Relaxed structures: I4/mcm CuAl2(110) on I41md NbAs(001)

3 cells of CuAl2(110) on 5 of NbAs(001), with [1-11] along [1-10]; the film is strained by +0.6% and −2.7% in the plane and +0.9% along its normal. The learned potential PET-MAD placed the film on the substrate, for up to three pairs of terminations. DFT then relaxed up to 6 Å on each side of the interface, with the rest of the substrate held and the rest of the film rigid, and the same atoms of each slab alone.

The interface (36 Al, 20 As, 18 Cu and 20 Nb atoms), relaxed in r2SCAN+rVV10:
94
Lattice="3.4535 3.4535 0 -10.3606 6.9071 0 0 0 35.84" pbc="T T F"
As -1.729 1.72 6.58
As -5.183 5.173 6.58
As -1.729 5.173 6.58
As -8.636 8.627 6.58
As -5.183 8.627 6.58
Nb -3.453 3.447 7.504
Nb 0 3.447 7.504
Nb -6.907 6.901 7.504
Nb -3.453 6.901 7.504
Nb -6.907 10.354 7.504
As 0.001 1.72 9.503
As -6.906 5.173 9.503
As -3.453 5.173 9.503
As 0.001 5.173 9.503
As -6.906 8.627 9.503
Nb -1.725 3.448 10.476
Nb 1.728 3.448 10.476
Nb -8.633 6.902 10.476
Nb -5.179 6.902 10.476
Nb -1.725 6.902 10.476
As -0.018 3.431 12.421
As -3.46 3.453 12.426
As -6.9 6.899 12.434
As -3.442 6.918 12.438
As -6.905 10.342 12.435
Nb -1.754 1.698 13.379
Nb -5.163 5.202 13.409
Nb -1.729 5.174 13.391
Nb -8.636 8.621 13.383
Nb -5.173 8.626 13.419
As -1.785 3.36 15.34
As 1.595 3.422 15.339
As -5.156 3.515 15.347
As -8.538 6.936 15.351
As -5.155 6.916 15.425
Nb -3.355 5.196 16.226
Nb -6.891 8.755 16.16
Nb -0.067 1.615 16.268
Nb -0.116 5.118 16.294
Nb -6.89 5.183 16.472
Al -4.518 3.938 18.209
Al -2.028 2.283 18.291
Al -8.118 7.678 18.25
Al 0.533 3.182 18.355
Al -5.455 8.537 18.422
Al -3.661 6.603 18.47
Al 3.138 3.657 19.126
Al -1.584 4.88 19.102
Al -6.318 5.828 19.446
Cu -3.282 3.081 20.343
Cu 1.299 1.947 20.358
Cu -0.96 2.623 20.437
Cu -2.155 7.034 20.437
Cu -4.538 7.573 20.51
Cu -6.812 8.231 20.468
Al 0.801 4.283 21.099
Al -3.886 5.309 21.15
Al -8.553 6.513 21.074
Al -0.041 1.505 22.512
Al -1.979 3.532 22.545
Al -6.601 4.622 22.534
Al -1.171 6.084 22.526
Al -7.744 9.28 22.531
Al -5.85 7.178 22.572
Al 0.705 4.222 23.863
Al -3.899 5.373 23.863
Al -8.504 6.525 23.863
Cu -1.02 2.494 24.642
Cu -2.171 7.099 24.642
Cu -6.776 8.25 24.642
Cu 1.282 1.919 24.661
Cu -3.322 3.07 24.661
Cu -4.474 7.675 24.661
Al 3.01 3.647 25.422
Al -1.595 4.798 25.422
Al -6.2 5.95 25.422
Al -2.345 2.063 26.757
Al 0.297 2.926 26.759
Al -4.307 4.077 26.759
Al -3.497 6.668 26.757
Al -8.101 7.819 26.757
Al -5.458 8.682 26.759
Al 3.005 3.648 28.139
Al -1.6 4.799 28.139
Al -6.205 5.951 28.139
Cu 1.278 1.922 28.849
Cu -3.327 3.073 28.849
Cu -4.478 7.677 28.849
Cu -1.024 2.497 28.898
Cu -2.175 7.102 28.898
Cu -6.78 8.253 28.898
Al 0.704 4.225 29.343
Al -3.901 5.376 29.343
Al -8.505 6.527 29.343

The strained slab of I4/mcm CuAl2(110) alone (36 Al and 18 Cu atoms), relaxed in r2SCAN+rVV10:
54
Lattice="3.4535 3.4535 0 -10.3606 6.9071 0 0 0 25.6" pbc="T T F"
Al -2.395 2.053 7.271
Al 0.282 2.91 7.271
Al -4.323 4.061 7.271
Al -3.546 6.658 7.271
Al -8.151 7.809 7.271
Al -5.474 8.666 7.271
Al 2.973 3.633 8.463
Al -1.632 4.784 8.463
Al -6.237 5.935 8.463
Cu 1.246 1.907 9.417
Cu -1.056 2.482 9.438
Cu -3.359 3.058 9.417
Cu -2.208 7.086 9.438
Cu -4.51 7.662 9.417
Cu -6.812 8.238 9.438
Al 0.67 4.209 10.096
Al -3.935 5.36 10.096
Al -8.539 6.511 10.096
Al -0.088 1.453 11.538
Al -2.021 3.51 11.538
Al -6.626 4.661 11.538
Al -1.24 6.058 11.538
Al -5.844 7.209 11.538
Al -7.777 9.266 11.538
Al 0.673 4.208 12.853
Al -3.932 5.359 12.853
Al -8.537 6.511 12.853
Cu -1.053 2.48 13.633
Cu -2.204 7.085 13.633
Cu -6.809 8.236 13.633
Cu 1.25 1.905 13.652
Cu -3.355 3.056 13.652
Cu -4.506 7.661 13.652
Al 2.977 3.633 14.413
Al -1.628 4.785 14.413
Al -6.232 5.936 14.413
Al -2.378 2.049 15.748
Al 0.265 2.912 15.749
Al -4.34 4.063 15.749
Al -3.529 6.654 15.748
Al -8.134 7.805 15.748
Al -5.491 8.668 15.749
Al 2.972 3.634 17.129
Al -1.633 4.785 17.129
Al -6.237 5.937 17.129
Cu 1.245 1.908 17.84
Cu -3.36 3.059 17.84
Cu -4.511 7.663 17.84
Cu -1.057 2.483 17.889
Cu -2.208 7.088 17.889
Cu -6.812 8.239 17.889
Al 0.671 4.211 18.334
Al -3.933 5.362 18.334
Al -8.538 6.513 18.334

The interface (36 Al, 20 As, 18 Cu and 20 Nb atoms), relaxed in r2SCAN+rVV10:
94
Lattice="3.4535 3.4535 0 -10.3606 6.9071 0 0 0 35.84" pbc="T T F"
As -1.729 1.72 6.596
As -5.183 5.173 6.596
As -1.729 5.173 6.596
As -8.636 8.627 6.596
As -5.183 8.627 6.596
Nb -3.453 3.447 7.52
Nb 0 3.447 7.52
Nb -6.907 6.901 7.52
Nb -3.453 6.901 7.52
Nb -6.907 10.354 7.52
As 0.001 1.72 9.519
As -6.906 5.173 9.519
As -3.453 5.173 9.519
As 0.001 5.173 9.519
As -6.906 8.627 9.519
Nb -1.725 3.448 10.492
Nb 1.728 3.448 10.492
Nb -8.633 6.902 10.492
Nb -5.179 6.902 10.492
Nb -1.725 6.902 10.492
As -0.019 3.441 12.438
As -10.34 6.908 12.438
As -3.468 3.456 12.45
As -6.891 6.893 12.451
As -3.453 6.902 12.459
Nb -1.749 1.702 13.373
Nb -1.735 5.185 13.422
Nb -8.611 8.647 13.374
Nb -5.17 8.618 13.423
Nb -5.179 5.175 13.464
As -1.824 3.354 15.332
As -8.539 6.995 15.333
As 1.726 3.448 15.361
As -5.087 6.883 15.469
As -1.822 6.921 15.469
Nb -0.13 5.079 16.076
Nb -6.779 8.724 16.078
Nb -0.001 1.722 16.288
Nb -3.427 5.036 16.499
Nb -6.935 5.313 16.499
Al -2.162 2.316 18.136
Al -8.205 8.029 18.135
Cu -1.086 6.315 18.447
Al -3.457 6.9 18.478
Cu -5.829 7.485 18.452
Cu -0.49 4.014 18.6
Cu -6.424 9.786 18.603
Cu -5.183 5.173 18.719
Cu -0.003 1.719 18.933
Al -2.834 4.559 19.474
Al -7.533 5.787 19.475
Al 1.723 3.446 19.612
Al -5.565 3.823 20.805
Al -0.175 5.332 20.777
Al -4.802 6.523 20.805
Al -6.74 8.467 20.779
Al -1.048 2.704 20.88
Al -9.32 7.642 20.88
Al -2.875 4.6 22.148
Al -7.492 5.745 22.149
Al 1.723 3.446 22.26
Cu -5.184 5.172 22.94
Cu -1.157 6.325 22.921
Cu -5.757 7.474 22.921
Cu -0.003 1.719 22.974
Cu -0.586 4.023 22.969
Cu -6.329 9.775 22.97
Al -2.306 2.294 23.744
Al -3.457 6.899 23.744
Al -8.062 8.05 23.744
Al -0.453 0.39 25.065
Al 0.448 3.05 25.067
Al -4.157 4.201 25.067
Al -1.604 4.995 25.065
Al -6.209 6.146 25.065
Al -5.308 8.806 25.067
Al -2.31 2.293 26.46
Al -3.461 6.898 26.46
Al -8.066 8.049 26.46
Cu -0.007 1.72 27.185
Cu -0.585 4.021 27.166
Cu -5.189 5.172 27.166
Cu -1.158 6.325 27.185
Cu -5.763 7.476 27.185
Cu -6.34 9.777 27.166
Al 1.718 3.448 28.108
Al -2.886 4.599 28.108
Al -7.491 5.75 28.108
Al -1.004 2.69 29.332
Al -5.608 3.841 29.332
Al -0.171 5.35 29.331
Al -4.775 6.501 29.331
Al -9.38 7.652 29.331
Al -6.76 8.446 29.332

The strained slab of I4/mcm CuAl2(110) alone (36 Al and 18 Cu atoms), relaxed in r2SCAN+rVV10:
54
Lattice="3.4535 3.4535 0 -10.3606 6.9071 0 0 0 25.6" pbc="T T F"
Al -2.307 2.286 7.16
Al -3.458 6.891 7.16
Al -8.063 8.042 7.16
Cu -0.005 1.71 7.715
Cu -0.58 4.013 7.677
Cu -5.185 5.164 7.677
Cu -1.156 6.315 7.715
Cu -5.761 7.466 7.715
Cu -6.336 9.769 7.677
Al 1.722 3.437 8.431
Al -2.883 4.588 8.431
Al -7.487 5.739 8.431
Al -1.013 2.689 9.812
Al -5.618 3.841 9.812
Al -0.147 5.337 9.812
Al -4.752 6.488 9.812
Al -9.356 7.64 9.813
Al -6.769 8.445 9.812
Al 1.722 3.438 11.156
Al -2.883 4.589 11.156
Al -7.488 5.74 11.156
Cu -0.005 1.711 11.927
Cu -1.156 6.316 11.927
Cu -5.761 7.467 11.927
Cu -0.581 4.013 11.961
Cu -5.186 5.165 11.961
Cu -6.337 9.769 11.961
Al -2.308 2.287 12.743
Al -3.459 6.891 12.743
Al -8.063 8.042 12.743
Al -0.455 0.383 14.065
Al 0.446 3.042 14.067
Al -4.159 4.193 14.067
Al -1.606 4.987 14.065
Al -6.211 6.138 14.065
Al -5.31 8.798 14.067
Al -2.312 2.285 15.46
Al -3.463 6.89 15.46
Al -8.068 8.041 15.46
Cu -0.009 1.712 16.185
Cu -0.586 4.013 16.166
Cu -5.191 5.164 16.166
Cu -1.16 6.317 16.185
Cu -5.765 7.468 16.185
Cu -6.342 9.769 16.166
Al 1.716 3.44 17.108
Al -2.888 4.591 17.108
Al -7.493 5.742 17.108
Al -1.006 2.682 18.331
Al -5.61 3.833 18.331
Al -0.173 5.342 18.331
Al -4.777 6.493 18.331
Al -9.382 7.644 18.331
Al -6.761 8.438 18.331
